Relaxed structures: WRu4Al3

Films of WRu4Al3 with (100) faces were cut to different thicknesses. Each has the bulk's composition, and bare surfaces. Indices refer to the conventional cell of the ordered crystal (I4/mmm). On the cubic axes of the simpler crystal in which Al and W aren't told apart, (100) is of the type {110}. The in-plane lattice was held at the bulk's, and all atoms relaxed.

The (100) surface of WRu4Al3 (I4/mmm), 4.2 Å film, relaxed in r2SCAN:
16
Lattice="4.2619 0 0 0 12.0345 0 0 0 15.1241" pbc="T T F"
Al 2.131 0 6.286
Ru 0 1.579 6.404
Ru 0 10.456 6.404
Al 2.131 3.107 6.477
Al 2.131 8.928 6.477
Ru 0 4.542 6.69
Ru 0 7.493 6.69
W 2.131 6.017 6.863
W 0 0 8.261
Ru 2.131 1.476 8.434
Ru 2.131 10.559 8.434
Al 0 2.911 8.647
Al 0 9.124 8.647
Ru 2.131 4.438 8.72
Ru 2.131 7.596 8.72
Al 0 6.017 8.838

The (100) surface of WRu4Al3 (I4/mmm), 6.4 Å film, relaxed in r2SCAN:
24
Lattice="4.2619 0 0 0 12.0345 0 0 0 17.2482" pbc="T T F"
Al 2.131 3 6.417
Al 2.131 9.034 6.417
Al 2.131 0 6.512
Ru 0 1.525 6.541
Ru 0 10.51 6.541
Ru 0 4.51 6.572
W 2.131 6.017 6.602
Ru 0 7.524 6.572
W 0 0 8.624
Ru 2.131 1.538 8.624
Al 0 2.995 8.624
Ru 2.131 4.505 8.624
Al 0 6.017 8.624
Ru 2.131 7.53 8.624
Al 0 9.039 8.624
Ru 2.131 10.496 8.624
W 2.131 6.017 10.646
Al 2.131 0 10.736
Ru 0 1.525 10.707
Ru 0 4.51 10.677
Ru 0 7.524 10.677
Ru 0 10.51 10.707
Al 2.131 3 10.831
Al 2.131 9.034 10.831

The (100) surface of WRu4Al3 (I4/mmm), 8.5 Å film, relaxed in r2SCAN:
32
Lattice="4.2619 0 0 0 12.0345 0 0 0 19.3722" pbc="T T F"
Al 2.131 0 6.443
Al 2.131 3.041 6.446
Al 2.131 8.994 6.446
Ru 0 1.564 6.525
Ru 0 10.47 6.525
Ru 0 4.513 6.568
W 2.131 6.017 6.646
Ru 0 7.521 6.568
W 0 0 8.469
Ru 2.131 1.522 8.618
Al 0 3.04 8.62
Ru 2.131 4.517 8.648
Ru 2.131 7.518 8.648
Al 0 8.994 8.62
Ru 2.131 10.512 8.618
Al 0 6.017 8.678
Al 2.131 0 10.694
Ru 0 1.5 10.724
Ru 0 10.534 10.724
Al 2.131 2.977 10.752
Ru 0 4.495 10.754
Ru 0 7.54 10.754
Al 2.131 9.058 10.752
W 2.131 6.017 10.903
W 0 0 12.726
Ru 2.131 1.504 12.805
Ru 2.131 4.453 12.847
Ru 2.131 7.581 12.847
Ru 2.131 10.531 12.805
Al 0 2.976 12.927
Al 0 6.017 12.93
Al 0 9.058 12.927

The (100) surface of WRu4Al3 (I4/mmm), 10.6 Å film, relaxed in r2SCAN:
40
Lattice="4.2619 0 0 0 12.0345 0 0 0 21.4963" pbc="T T F"
Al 2.131 3.026 6.432
Al 2.131 9.008 6.432
Al 2.131 0 6.461
Ru 0 1.55 6.524
Ru 0 10.485 6.524
Ru 0 4.503 6.569
W 2.131 6.017 6.612
Ru 0 7.531 6.569
W 0 0 8.519
Ru 2.131 1.516 8.613
Al 0 3.007 8.638
Ru 2.131 4.508 8.635
Al 0 6.017 8.642
Ru 2.131 7.527 8.635
Al 0 9.028 8.638
Ru 2.131 10.519 8.613
Al 2.131 0 10.748
Ru 0 1.49 10.748
Al 2.131 2.933 10.748
Ru 0 4.502 10.748
W 2.131 6.017 10.748
Ru 0 7.532 10.748
Al 2.131 9.101 10.748
Ru 0 10.545 10.748
Ru 2.131 1.516 12.884
Al 0 3.007 12.859
Ru 2.131 4.508 12.862
Al 0 6.017 12.855
Ru 2.131 7.527 12.862
Al 0 9.028 12.859
Ru 2.131 10.519 12.884
W 0 0 12.977
Ru 0 4.503 14.928
W 2.131 6.017 14.884
Ru 0 7.531 14.928
Al 2.131 0 15.036
Ru 0 1.55 14.972
Ru 0 10.485 14.972
Al 2.131 3.026 15.065
Al 2.131 9.008 15.065
